Relaxed crystal structures

Ti2TcOs (Fm-3m), relaxed in r2SCAN:
{"group": "Fm-3m", "cell": {"a": 6.168}, "sites": [["Ti", "8c", 0.25, 0.25, 0.25], ["Tc", "4a", 0, 0, 0], ["Os", "4b", 0.5, 0.5, 0.5]]}

TcOs (P-6m2), no spin, relaxed in r2SCAN:
{"group": "P-6m2", "cell": {"a": 2.737, "c": 4.339}, "sites": [["Tc", "1a", 0, 0, 0], ["Os", "1d", "1/3", "2/3", 0.5]]}

Ti2TaTl (Cmcm), relaxed in r2SCAN:
{"group": "Cmcm", "cell": {"a": 6.334, "b": 9.673, "c": 4.754}, "sites": [["Ti", "8g", 0.2512, 0.8965, 0.25], ["Ta", "4c", 0, 0.6276, 0.25], ["Tl", "4c", 0, 0.1541, 0.25]]}
